Relaxed structures from a DFT study of an adatom of Au on free-standing monolayer 1T-HfS2

They can include metastable forms and reference structures, such as a clean host or a free molecule. Learned potentials proposed many of the starting structures, and made any amorphous part.

A slab (AuHf36S72, charge +2, net moment 1 μB), relaxed in r2SCAN+rVV10:
109
Lattice="21.7999 0 0 -10.8999 18.8793 0 0 0 19" pbc="T T F"
S 1.818 1.075 7.527
S 5.45 1.072 7.487
S 9.084 1.072 7.485
S 12.718 1.075 7.523
S -0.008 4.193 7.542
S 3.628 4.21 7.518
S 7.267 4.215 7.506
S 10.907 4.211 7.516
S 14.544 4.194 7.54
S -1.815 7.337 7.508
S 1.818 7.344 7.513
S 12.718 7.345 7.513
S 16.351 7.338 7.508
S 5.452 7.359 7.522
S 9.083 7.359 7.522
S -3.632 10.487 7.479
S 0.007 10.49 7.491
S 3.642 10.496 7.526
S 10.893 10.497 7.528
S 14.529 10.49 7.493
S -5.455 13.639 7.468
S -1.81 13.639 7.466
S 1.835 13.646 7.511
S 12.701 13.646 7.514
S -7.28 16.795 7.492
S -3.633 16.798 7.464
S 0.015 16.795 7.489
S 16.353 1.042 7.589
S 19.982 1.041 7.592
S 18.168 4.184 7.557
S 7.268 10.514 7.554
S 5.464 13.648 7.588
S 9.072 13.649 7.591
S 3.679 16.805 7.598
S 10.857 16.804 7.601
S 7.27 16.804 7.7
Hf 3.672 0.01 8.937
Hf 7.268 0.012 8.91
Hf 10.863 0.01 8.933
Hf 18.166 0.095 8.938
Hf 5.459 3.165 8.946
Hf 9.076 3.165 8.945
Hf 1.814 9.446 8.943
Hf 12.722 9.446 8.945
Hf -5.446 9.452 8.926
Hf -1.818 9.451 8.925
Hf -7.256 12.588 8.92
Hf -3.632 12.591 8.902
Hf -0.008 12.587 8.917
Hf -5.44 15.734 8.896
Hf -1.824 15.734 8.894
Hf 0.092 0.048 8.987
Hf 14.443 0.048 8.984
Hf -1.797 3.2 9.012
Hf 1.84 3.184 8.983
Hf 12.695 3.184 8.98
Hf 16.332 3.201 9.012
Hf -3.632 6.318 8.951
Hf 0.008 6.319 8.954
Hf 3.641 6.308 8.956
Hf 7.268 6.303 8.957
Hf 10.895 6.308 8.955
Hf 14.528 6.319 8.954
Hf 5.447 9.436 8.976
Hf 9.088 9.436 8.977
Hf 3.616 12.571 8.977
Hf 7.268 12.551 9.037
Hf 10.92 12.571 8.98
Hf -9.056 15.728 8.956
Hf 1.791 15.728 8.952
Hf 5.42 15.678 9.045
Hf 9.116 15.679 9.051
S -3.631 14.69 10.338
S 0.023 2.123 10.428
S 3.653 2.101 10.386
S 7.268 2.095 10.369
S 10.883 2.1 10.384
S 14.511 2.123 10.426
S 18.167 2.123 10.446
S 5.452 5.25 10.39
S 9.084 5.249 10.39
S -1.816 5.276 10.416
S 1.82 5.267 10.404
S 12.715 5.266 10.402
S 16.351 5.276 10.416
S -3.632 8.412 10.375
S -0.009 8.407 10.381
S 3.622 8.397 10.397
S 7.267 8.389 10.406
S 10.913 8.396 10.398
S 14.545 8.406 10.382
S 1.788 11.537 10.386
S 5.43 11.526 10.432
S 9.105 11.526 10.434
S 12.748 11.536 10.389
S -5.439 11.55 10.356
S -1.824 11.551 10.354
S -7.238 14.686 10.366
S -0.026 14.687 10.362
S 3.577 14.657 10.433
S 10.96 14.656 10.437
S -9.021 17.835 10.398
S -5.431 17.826 10.356
S -1.832 17.826 10.354
S 1.758 17.835 10.395
S 7.267 14.669 10.487
S 5.183 17.775 10.586
S 9.359 17.772 10.593
Au 7.27 17.938 11.536

A slab (AuHf36S72, charge +2, net moment 1 μB), relaxed in r2SCAN+rVV10:
109
Lattice="21.7999 0 0 -10.8999 18.8793 0 0 0 19" pbc="T T F"
S 12.729 1.047 7.533
S 5.445 1.057 7.53
S 9.085 1.052 7.51
S 7.256 4.192 7.525
S 10.895 4.188 7.516
S 14.518 4.187 7.521
S -1.809 7.324 7.514
S 1.821 7.333 7.53
S 5.442 7.334 7.525
S 9.072 7.335 7.508
S 12.703 7.334 7.486
S 16.353 7.326 7.49
S -3.627 10.484 7.466
S 0.009 10.484 7.49
S 3.638 10.488 7.51
S 7.258 10.487 7.516
S 10.886 10.48 7.486
S 14.526 10.484 7.464
S -5.45 13.642 7.466
S -1.809 13.639 7.474
S 1.827 13.639 7.5
S 5.455 13.646 7.533
S 9.069 13.625 7.521
S 12.705 13.644 7.49
S -7.278 16.796 7.513
S -3.632 16.79 7.489
S 0.009 16.788 7.499
S 3.65 16.791 7.545
S 1.807 1.058 7.592
S 16.366 1.056 7.582
S 0.004 4.182 7.592
S 3.618 4.186 7.56
S 18.177 4.15 7.598
S 7.281 16.791 7.582
S 10.866 16.813 7.597
S 19.974 1.043 7.696
Hf 10.887 6.294 8.946
Hf 14.513 6.325 8.934
Hf 1.816 9.444 8.944
Hf 9.078 9.427 8.946
Hf 12.714 9.437 8.91
Hf -5.448 9.45 8.896
Hf -1.815 9.451 8.918
Hf -7.256 12.582 8.896
Hf -3.63 12.587 8.9
Hf -0.004 12.586 8.92
Hf 3.621 12.571 8.946
Hf 10.918 12.552 8.934
Hf -5.439 15.727 8.917
Hf -1.819 15.728 8.92
Hf 1.802 15.724 8.939
Hf 7.192 18.836 8.929
Hf -3.63 18.876 8.944
Hf -0.019 18.876 8.946
Hf 0.071 0.004 9.047
Hf 5.462 3.149 8.982
Hf 9.074 3.148 8.956
Hf -1.777 3.205 9.047
Hf 1.854 3.168 9.044
Hf 12.68 3.151 8.976
Hf 16.27 3.205 8.982
Hf -3.636 6.322 8.954
Hf 0.011 6.321 8.982
Hf 3.642 6.302 8.982
Hf 7.265 6.292 8.962
Hf 5.447 9.43 8.956
Hf 7.253 12.551 8.976
Hf 9.095 15.633 8.981
Hf -9.059 15.715 8.953
Hf 5.42 15.693 9
Hf -7.237 18.874 8.982
Hf 3.585 18.872 9.001
S -5.448 11.538 10.338
S 3.66 2.088 10.438
S 7.277 2.086 10.399
S 10.888 2.09 10.399
S 14.507 2.105 10.42
S 5.459 5.249 10.412
S 9.086 5.245 10.392
S -1.816 5.311 10.436
S 1.822 5.272 10.439
S 12.712 5.261 10.383
S 16.322 5.296 10.395
S -3.642 8.417 10.364
S -0.008 8.422 10.389
S 3.629 8.405 10.4
S 7.269 8.392 10.392
S 10.91 8.396 10.37
S 14.535 8.41 10.355
S -1.824 11.544 10.352
S 1.806 11.545 10.377
S 5.438 11.53 10.399
S 9.096 11.525 10.383
S 12.735 11.529 10.355
S 10.931 14.633 10.394
S -7.248 14.663 10.364
S -3.631 14.673 10.352
S -0.009 14.678 10.367
S 3.613 14.673 10.405
S 7.261 14.657 10.42
S -9.025 17.797 10.436
S -5.426 17.807 10.388
S -1.816 17.816 10.377
S 1.797 17.817 10.406
S 5.433 17.82 10.435
S 0.017 2.107 10.488
S 18.087 2.361 10.585
S 9.272 17.628 10.585
Au 18.969 0.462 11.536

A slab (AuHf36S72, charge +2, net moment 1 μB), relaxed in r2SCAN+rVV10:
109
Lattice="21.7999 0 0 -10.8999 18.8793 0 0 0 19" pbc="T T F"
S 1.805 1.049 7.529
S 5.449 1.053 7.503
S 9.091 1.057 7.523
S 0.017 4.188 7.52
S 3.639 4.188 7.511
S 7.279 4.192 7.518
S -1.817 7.326 7.486
S 1.831 7.334 7.483
S 5.462 7.336 7.503
S 9.093 7.334 7.518
S 12.714 7.332 7.523
S 16.345 7.323 7.507
S -3.637 10.484 7.458
S 0.009 10.484 7.459
S 3.648 10.481 7.483
S 7.276 10.488 7.511
S 10.896 10.489 7.503
S 14.526 10.484 7.48
S -5.456 13.639 7.464
S -1.814 13.641 7.458
S 1.831 13.645 7.486
S 5.465 13.626 7.52
S 9.078 13.647 7.529
S 12.706 13.64 7.491
S -7.276 16.789 7.492
S -3.632 16.791 7.48
S 0.015 16.796 7.507
S 10.882 16.793 7.541
S 12.726 1.06 7.585
S 19.969 1.057 7.58
S 10.918 4.186 7.555
S 14.529 4.182 7.585
S 18.16 4.15 7.594
S 3.67 16.811 7.594
S 7.253 16.791 7.581
S 16.362 1.042 7.688
Hf 5.461 3.148 8.949
Hf 0.022 6.325 8.933
Hf 3.648 6.295 8.942
Hf 1.821 9.437 8.907
Hf 5.456 9.427 8.941
Hf 9.088 9.43 8.949
Hf 12.718 9.445 8.935
Hf -5.449 9.451 8.909
Hf -1.817 9.45 8.89
Hf -7.261 12.587 8.909
Hf -3.635 12.588 8.89
Hf -0.009 12.582 8.89
Hf 3.617 12.552 8.933
Hf 10.913 12.573 8.94
Hf -9.069 15.725 8.932
Hf -5.447 15.729 8.909
Hf -1.826 15.727 8.909
Hf 7.339 18.839 8.927
Hf -7.248 18.876 8.94
Hf -3.637 18.876 8.935
Hf 14.461 0.005 9.037
Hf 9.073 3.149 8.975
Hf -1.734 3.205 8.981
Hf 1.856 3.152 8.974
Hf 12.681 3.168 9.041
Hf 16.31 3.207 9.037
Hf -3.628 6.322 8.95
Hf 7.27 6.292 8.955
Hf 10.893 6.302 8.976
Hf 14.524 6.323 8.976
Hf 7.282 12.551 8.974
Hf 5.442 15.633 8.982
Hf 1.794 15.715 8.95
Hf 9.113 15.695 8.998
Hf -10.852 18.874 8.998
Hf -0.03 18.873 8.975
S -5.442 11.545 10.342
S -1.819 11.539 10.331
S -3.635 14.674 10.342
S 0.029 2.106 10.42
S 3.648 2.09 10.394
S 7.258 2.086 10.392
S 10.874 2.087 10.433
S 5.45 5.245 10.386
S 9.076 5.249 10.405
S -1.788 5.297 10.393
S 1.824 5.261 10.381
S 12.713 5.273 10.433
S 16.35 5.31 10.43
S -3.625 8.418 10.358
S -0.001 8.412 10.352
S 3.626 8.396 10.366
S 7.266 8.392 10.386
S 10.906 8.405 10.392
S 14.543 8.424 10.381
S 1.798 11.529 10.352
S 5.439 11.524 10.381
S 9.098 11.53 10.393
S 12.73 11.545 10.369
S 3.603 14.633 10.393
S -7.256 14.678 10.357
S -0.019 14.663 10.358
S 7.274 14.656 10.419
S 10.923 14.673 10.4
S -9.062 17.817 10.4
S -5.449 17.816 10.369
S -1.84 17.807 10.381
S 1.76 17.798 10.43
S 9.102 17.82 10.434
S 14.52 2.106 10.481
S 18.244 2.357 10.576
S 5.264 17.633 10.577
Au 17.382 0.452 11.542

A slab (AuHf36S72, charge +2, net moment 1 μB), relaxed in r2SCAN+rVV10:
109
Lattice="21.7999 0 0 -10.8999 18.8793 0 0 0 19" pbc="T T F"
S 5.43 1.038 7.643
S 9.083 1.04 7.61
S 12.736 1.04 7.638
S 3.633 4.194 7.624
S 7.261 4.189 7.6
S 10.906 4.19 7.598
S 14.535 4.197 7.621
S 1.799 7.33 7.641
S 5.442 7.34 7.599
S 9.084 7.342 7.588
S 12.726 7.341 7.6
S 16.369 7.332 7.641
S -3.625 10.485 7.627
S -0.007 10.485 7.626
S 3.626 10.493 7.609
S 7.265 10.497 7.599
S 10.904 10.498 7.601
S 14.543 10.494 7.613
S -5.449 13.645 7.629
S -1.816 13.635 7.62
S 1.817 13.644 7.624
S 9.086 13.635 7.623
S 5.453 13.656 7.639
S 12.717 13.657 7.644
S -3.641 16.776 7.628
S 0.007 16.777 7.624
S 1.769 1.023 7.734
S 16.399 1.026 7.726
S -0.043 4.166 7.73
S 18.213 4.167 7.728
S -1.815 7.322 7.673
S -7.283 16.792 7.677
S 3.653 16.792 7.669
S 7.272 16.835 7.728
S 10.9 16.836 7.733
S 19.987 1.049 7.872
Hf 9.084 3.149 9.031
Hf 7.273 6.296 9.03
Hf 10.895 6.297 9.03
Hf 5.453 9.438 9.031
Hf 9.084 9.433 9.031
Hf 12.717 9.438 9.033
Hf 3.659 -0.001 9.122
Hf 14.509 0 9.114
Hf 5.481 3.145 9.071
Hf 12.688 3.146 9.066
Hf 1.886 3.186 9.057
Hf 16.283 3.186 9.054
Hf -3.644 6.315 9.117
Hf 0.013 6.316 9.118
Hf 3.648 6.32 9.07
Hf 14.521 6.319 9.069
Hf -1.815 9.447 9.077
Hf -5.446 9.45 9.056
Hf 1.816 9.451 9.053
Hf -7.254 12.582 9.058
Hf -3.628 12.589 9.06
Hf -0.002 12.589 9.058
Hf 3.624 12.583 9.052
Hf 7.251 12.561 9.068
Hf 10.918 12.56 9.073
Hf -9.068 15.711 9.121
Hf -5.443 15.729 9.081
Hf -1.815 15.729 9.059
Hf 1.812 15.73 9.073
Hf 5.437 15.713 9.116
Hf 9.086 15.651 9.055
Hf -3.624 18.872 9.054
Hf -0.007 18.873 9.052
Hf -1.815 3.195 9.233
Hf -10.858 18.855 9.241
Hf 7.227 18.854 9.229
S 3.666 2.121 10.523
S 7.283 2.1 10.491
S 10.886 2.1 10.489
S 14.503 2.119 10.518
S 9.084 5.247 10.467
S 1.852 5.261 10.522
S 5.467 5.254 10.485
S 12.702 5.253 10.483
S 16.317 5.26 10.52
S -3.64 8.412 10.525
S 0.01 8.413 10.524
S 3.643 8.404 10.49
S 7.269 8.39 10.467
S 10.898 8.389 10.468
S 14.526 8.403 10.491
S -5.447 11.538 10.498
S -1.814 11.545 10.504
S 1.818 11.538 10.495
S 5.444 11.524 10.489
S 9.083 11.519 10.485
S 12.724 11.523 10.493
S 7.27 14.647 10.52
S 10.897 14.646 10.523
S -7.251 14.666 10.528
S -3.624 14.68 10.505
S -0.004 14.681 10.502
S 3.62 14.667 10.521
S -5.425 17.828 10.527
S -1.815 17.83 10.495
S 1.795 17.827 10.521
S -1.816 5.288 10.605
S -9.045 17.808 10.61
S 5.412 17.809 10.602
S 0.164 2.194 10.697
S 18.004 2.193 10.692
S 9.082 17.641 10.695
Au 19.987 1.048 11.412

A slab (AuHf36S72, charge +1), relaxed in r2SCAN+rVV10:
109
Lattice="21.7999 0 0 -10.8999 18.8793 0 0 0 19" pbc="T T F"
S 5.432 1.039 7.648
S 9.083 1.038 7.619
S 12.734 1.038 7.647
S 3.633 4.196 7.627
S 7.26 4.189 7.606
S 10.905 4.189 7.605
S 14.533 4.196 7.626
S 1.798 7.333 7.647
S 5.441 7.341 7.605
S 9.083 7.343 7.593
S 12.725 7.342 7.605
S 16.368 7.333 7.647
S -3.625 10.488 7.638
S -0.008 10.488 7.638
S 3.623 10.495 7.619
S 7.263 10.498 7.605
S 10.903 10.498 7.605
S 14.543 10.495 7.619
S -5.448 13.644 7.639
S -1.817 13.636 7.635
S 1.814 13.644 7.638
S 9.083 13.636 7.626
S 5.449 13.657 7.647
S 12.717 13.657 7.648
S -3.639 16.777 7.639
S 0.005 16.777 7.638
S 1.771 1.024 7.732
S 16.396 1.025 7.731
S -0.045 4.169 7.732
S 18.211 4.17 7.731
S -1.816 7.325 7.68
S -7.282 16.792 7.68
S 3.649 16.792 7.68
S 7.267 16.835 7.732
S 10.899 16.835 7.732
S 19.983 1.05 7.875
Hf 9.084 3.15 9.038
Hf 7.272 6.297 9.035
Hf 10.895 6.297 9.035
Hf 5.452 9.439 9.038
Hf 9.083 9.435 9.035
Hf 12.715 9.439 9.037
Hf 3.657 0.001 9.124
Hf 14.507 0 9.123
Hf 5.479 3.146 9.075
Hf 12.689 3.146 9.073
Hf 1.882 3.185 9.056
Hf 16.286 3.184 9.057
Hf -3.646 6.316 9.122
Hf 0.012 6.316 9.123
Hf 3.646 6.319 9.074
Hf 14.521 6.319 9.073
Hf -1.817 9.447 9.086
Hf -5.449 9.451 9.064
Hf 1.815 9.451 9.064
Hf -7.257 12.583 9.064
Hf -3.63 12.589 9.073
Hf -0.004 12.589 9.073
Hf 3.624 12.583 9.064
Hf 7.25 12.563 9.073
Hf 10.915 12.562 9.075
Hf -9.071 15.712 9.123
Hf -5.445 15.731 9.087
Hf -1.817 15.73 9.073
Hf 1.81 15.73 9.085
Hf 5.437 15.713 9.124
Hf 9.083 15.656 9.056
Hf -3.626 18.874 9.064
Hf -0.009 18.874 9.064
Hf -1.816 3.195 9.237
Hf -10.86 18.856 9.238
Hf 7.226 18.856 9.235
S 3.664 2.121 10.523
S 7.282 2.102 10.496
S 10.885 2.102 10.496
S 14.502 2.121 10.523
S 9.083 5.248 10.471
S 1.851 5.261 10.523
S 5.465 5.254 10.488
S 12.701 5.254 10.487
S 16.315 5.261 10.522
S -3.642 8.412 10.531
S 0.009 8.412 10.531
S 3.643 8.403 10.496
S 7.269 8.39 10.471
S 10.897 8.39 10.471
S 14.523 8.403 10.496
S -5.451 11.538 10.507
S -1.817 11.544 10.516
S 1.818 11.538 10.507
S 5.445 11.523 10.496
S 9.083 11.52 10.488
S 12.721 11.523 10.496
S 7.271 14.647 10.523
S 10.896 14.647 10.523
S -7.254 14.667 10.532
S -3.628 14.682 10.516
S -0.005 14.682 10.516
S 3.62 14.667 10.532
S -5.429 17.829 10.532
S -1.817 17.833 10.507
S 1.795 17.829 10.532
S -1.817 5.288 10.609
S -9.046 17.81 10.609
S 5.413 17.81 10.609
S 0.164 2.194 10.692
S 18.001 2.195 10.691
S 9.084 17.641 10.692
Au 19.98 1.05 11.407

A slab (AuHf36S72, charge +1), relaxed in r2SCAN+rVV10:
109
Lattice="21.7999 0 0 -10.8999 18.8793 0 0 0 19" pbc="T T F"
S 7.284 16.654 7.61
S 9.099 1.051 7.749
S 5.442 7.301 7.723
S 9.088 7.302 7.717
S 12.718 7.319 7.725
S 7.265 10.447 7.674
S -3.626 10.485 7.691
S -0.003 10.475 7.689
S 3.632 10.457 7.677
S 10.898 10.462 7.671
S 14.537 10.481 7.679
S -1.815 13.649 7.674
S 1.816 13.636 7.669
S 5.448 13.596 7.658
S 9.085 13.589 7.661
S 12.714 13.645 7.678
S -5.447 13.653 7.673
S -7.275 16.813 7.724
S -3.632 16.802 7.707
S 0.006 16.807 7.706
S 3.641 16.809 7.724
S 1.786 1.07 7.825
S 5.438 1.052 7.761
S 12.761 1.063 7.794
S 3.603 4.17 7.793
S 7.266 4.169 7.753
S 10.931 4.167 7.776
S -1.823 7.315 7.773
S 1.81 7.312 7.75
S 16.368 7.32 7.759
S 10.876 16.828 7.775
S 16.412 1.138 7.917
S 14.578 4.182 7.866
S 19.949 1.147 7.982
S 18.2 4.132 7.991
S -0.089 4.151 7.951
Hf 7.237 18.625 8.953
Hf 1.806 9.425 9.137
Hf 5.447 9.409 9.126
Hf 9.083 9.409 9.126
Hf 12.723 9.43 9.121
Hf -5.446 9.462 9.132
Hf 3.609 12.536 9.092
Hf 7.253 12.518 9.115
Hf 10.93 12.527 9.108
Hf -7.254 12.589 9.095
Hf -3.63 12.593 9.106
Hf -0.006 12.586 9.104
Hf 5.394 15.623 9.124
Hf 9.117 15.577 9.116
Hf -9.062 15.724 9.136
Hf -5.442 15.734 9.132
Hf -1.818 15.732 9.131
Hf 1.801 15.723 9.111
Hf 3.648 0.002 9.216
Hf 5.454 3.14 9.212
Hf 9.083 3.14 9.196
Hf 0.003 6.304 9.233
Hf 3.638 6.293 9.199
Hf 7.268 6.276 9.169
Hf 10.896 6.286 9.183
Hf 14.519 6.332 9.207
Hf -1.81 9.457 9.151
Hf -3.627 18.877 9.175
Hf 0.004 18.877 9.183
Hf 3.628 18.864 9.246
Hf 0.039 0.009 9.26
Hf 12.705 3.148 9.265
Hf 1.827 3.176 9.284
Hf -3.63 6.348 9.252
Hf 16.31 3.239 9.412
Hf 19.951 3.193 9.579
S 5.44 11.521 10.548
S 9.087 11.518 10.545
S 12.727 11.539 10.55
S 7.26 14.625 10.54
S 7.276 2.082 10.631
S 5.462 5.248 10.628
S 9.082 5.245 10.619
S 3.637 8.41 10.591
S 7.268 8.393 10.576
S 10.903 8.405 10.578
S 14.526 8.45 10.595
S -3.638 8.468 10.621
S 0.01 8.454 10.613
S 1.816 11.548 10.552
S -5.45 11.563 10.552
S -1.816 11.567 10.56
S 3.623 14.646 10.556
S 10.908 14.63 10.56
S -7.262 14.669 10.561
S -3.63 14.68 10.56
S 0.005 14.675 10.555
S 5.502 17.739 10.563
S -9.061 17.784 10.644
S -5.435 17.806 10.61
S -1.81 17.81 10.598
S 1.818 17.785 10.619
S 3.661 2.083 10.671
S 10.889 2.076 10.653
S 14.507 2.055 10.726
S 1.839 5.279 10.682
S 12.704 5.271 10.651
S 16.306 5.393 10.723
S 9.13 17.64 10.683
S 0.077 2.062 10.797
S -1.785 5.421 10.771
S 18.054 2.777 11.278
Au 18.938 0.704 11.39

A slab (AuHf36S72, net moment 1 μB), relaxed in r2SCAN+rVV10:
109
Lattice="21.7999 0 0 -10.8999 18.8793 0 0 0 19" pbc="T T F"
S 5.447 1.051 7.335
S 9.087 1.053 7.337
S 3.628 4.187 7.346
S 7.272 4.195 7.342
S -1.816 7.333 7.32
S 1.825 7.336 7.324
S 5.457 7.338 7.336
S 9.087 7.339 7.343
S 12.715 7.338 7.336
S 16.351 7.333 7.326
S -3.634 10.486 7.306
S 0.006 10.486 7.308
S 3.643 10.485 7.325
S 7.272 10.498 7.347
S 10.897 10.49 7.336
S 14.529 10.487 7.319
S -5.454 13.638 7.312
S -1.815 13.637 7.306
S 1.825 13.639 7.321
S 12.709 13.641 7.333
S -7.275 16.785 7.333
S -3.634 16.787 7.319
S 0.008 16.786 7.327
S 1.805 1.047 7.364
S 19.935 1.021 7.448
S 12.723 1.055 7.365
S 0.005 4.188 7.353
S 10.916 4.186 7.358
S 14.531 4.187 7.364
S 18.17 4.175 7.353
S 5.459 13.635 7.354
S 9.079 13.647 7.364
S 3.653 16.789 7.354
S 7.266 16.837 7.449
S 10.885 16.79 7.365
S 16.401 1.019 7.453
Hf -5.448 9.441 8.748
Hf -1.814 9.441 8.743
Hf -3.632 12.586 8.741
Hf 0 12.584 8.743
Hf -1.817 15.731 8.749
Hf 0.016 -0.001 8.819
Hf 7.268 0.001 8.766
Hf 14.509 0 8.8
Hf 1.823 3.146 8.807
Hf 5.454 3.146 8.776
Hf 9.086 3.146 8.781
Hf 12.72 3.146 8.827
Hf -1.791 3.166 8.799
Hf 16.339 3.166 8.799
Hf -3.63 6.294 8.77
Hf 0.004 6.301 8.765
Hf 3.637 6.293 8.77
Hf 7.27 6.292 8.779
Hf 10.902 6.292 8.781
Hf 14.536 6.3 8.776
Hf 1.821 9.438 8.753
Hf 5.452 9.437 8.771
Hf 9.086 9.437 8.777
Hf 12.717 9.438 8.765
Hf -7.265 12.585 8.755
Hf 3.628 12.579 8.766
Hf 7.27 12.58 8.808
Hf 10.906 12.583 8.778
Hf -9.082 15.732 8.78
Hf -5.448 15.732 8.755
Hf 1.817 15.729 8.77
Hf 5.446 15.702 8.8
Hf 9.092 15.718 8.82
Hf -7.261 18.877 8.777
Hf -0.006 18.874 8.777
Hf 7.276 18.874 8.952
S 3.645 2.093 10.222
S 7.267 2.091 10.213
S 10.891 2.087 10.229
S 5.451 5.244 10.212
S 9.085 5.244 10.218
S -1.805 5.278 10.219
S 1.819 5.258 10.215
S 12.722 5.258 10.229
S 16.35 5.276 10.224
S -3.629 8.402 10.189
S -0.001 8.402 10.191
S 3.63 8.393 10.203
S 7.267 8.39 10.213
S 10.907 8.394 10.213
S 14.541 8.403 10.201
S -5.443 11.538 10.185
S -1.817 11.538 10.179
S 1.806 11.533 10.191
S 5.439 11.529 10.216
S 9.094 11.53 10.223
S 12.728 11.536 10.203
S -7.255 14.678 10.199
S -3.631 14.678 10.185
S -0.008 14.675 10.19
S 3.61 14.657 10.22
S 10.922 14.668 10.233
S -9.058 17.82 10.232
S -5.443 17.821 10.203
S -1.823 17.818 10.201
S 1.79 17.815 10.224
S 0.012 2.107 10.255
S 14.537 2.096 10.26
S 18.18 2.27 10.322
S 7.265 14.669 10.256
S 5.308 17.733 10.322
S 9.174 17.779 10.31
Au 17.847 0.186 11.694

A slab (AuHf36S72, net moment 1 μB), relaxed in r2SCAN+rVV10:
109
Lattice="21.7999 0 0 -10.8999 18.8793 0 0 0 19" pbc="T T F"
S 9.083 1.062 7.324
S 12.719 1.062 7.324
S 7.257 4.199 7.348
S 10.901 4.207 7.338
S 14.544 4.199 7.347
S -1.814 7.335 7.336
S 1.816 7.335 7.336
S 5.451 7.341 7.338
S 16.35 7.341 7.337
S 9.085 7.35 7.345
S 12.716 7.35 7.345
S -3.636 10.487 7.32
S 0.001 10.486 7.314
S 3.638 10.487 7.321
S 7.273 10.492 7.34
S 14.528 10.492 7.339
S -5.457 13.643 7.328
S -1.818 13.638 7.307
S 1.82 13.638 7.307
S 5.459 13.643 7.329
S -3.64 16.789 7.321
S 0.001 16.79 7.308
S 3.642 16.789 7.321
S 5.446 1.06 7.355
S 16.355 1.06 7.355
S 0.001 4.181 7.369
S 3.626 4.188 7.366
S 18.175 4.188 7.366
S 10.901 10.511 7.363
S 9.093 13.64 7.37
S 12.708 13.64 7.369
S -7.283 16.799 7.356
S 7.284 16.799 7.357
S 1.77 1.023 7.453
S 20.032 1.023 7.453
S 10.901 16.844 7.46
Hf -3.631 12.59 8.749
Hf 0.001 12.59 8.741
Hf -1.814 15.737 8.743
Hf 1.815 15.737 8.743
Hf 3.666 0.016 8.803
Hf 7.278 0.002 8.766
Hf 10.901 0.008 8.752
Hf 14.524 0.002 8.766
Hf 18.136 0.016 8.804
Hf -1.824 3.165 8.824
Hf 1.825 3.164 8.824
Hf 5.455 3.157 8.809
Hf 9.086 3.153 8.772
Hf 12.716 3.153 8.771
Hf 16.347 3.157 8.809
Hf -3.634 6.303 8.779
Hf 0.001 6.298 8.783
Hf 3.635 6.303 8.78
Hf 7.27 6.3 8.779
Hf 10.901 6.3 8.781
Hf 14.532 6.3 8.778
Hf -5.451 9.443 8.768
Hf -1.816 9.445 8.756
Hf 1.818 9.445 8.757
Hf 5.453 9.443 8.769
Hf 9.085 9.446 8.785
Hf 12.716 9.446 8.785
Hf -7.258 12.587 8.779
Hf 3.632 12.589 8.75
Hf 7.26 12.587 8.78
Hf 10.901 12.593 8.834
Hf -9.069 15.715 8.803
Hf -5.445 15.738 8.772
Hf 5.447 15.738 8.773
Hf 9.07 15.715 8.804
Hf 0 0.016 8.956
S 7.281 2.096 10.216
S 10.901 2.096 10.204
S 14.521 2.096 10.216
S 9.084 5.247 10.215
S 12.717 5.247 10.214
S -1.82 5.274 10.236
S 1.821 5.274 10.236
S 5.452 5.26 10.225
S 16.349 5.26 10.224
S -3.628 8.404 10.205
S 0.001 8.407 10.201
S 3.629 8.404 10.206
S 7.262 8.397 10.217
S 10.901 8.394 10.222
S 14.54 8.397 10.216
S -5.434 11.541 10.203
S -1.812 11.546 10.186
S 1.813 11.546 10.186
S 5.435 11.541 10.204
S 9.069 11.538 10.233
S 12.733 11.538 10.233
S -7.237 14.671 10.227
S -3.62 14.685 10.19
S 0.001 14.686 10.179
S 3.621 14.685 10.191
S 7.239 14.671 10.228
S -5.412 17.826 10.221
S -1.806 17.826 10.191
S 1.807 17.826 10.191
S 5.413 17.826 10.222
S 3.65 2.108 10.258
S 18.152 2.108 10.258
S 0.001 2.2 10.313
S 10.901 14.692 10.265
S -8.921 17.758 10.328
S 8.923 17.759 10.328
Au 10.904 18.451 11.693
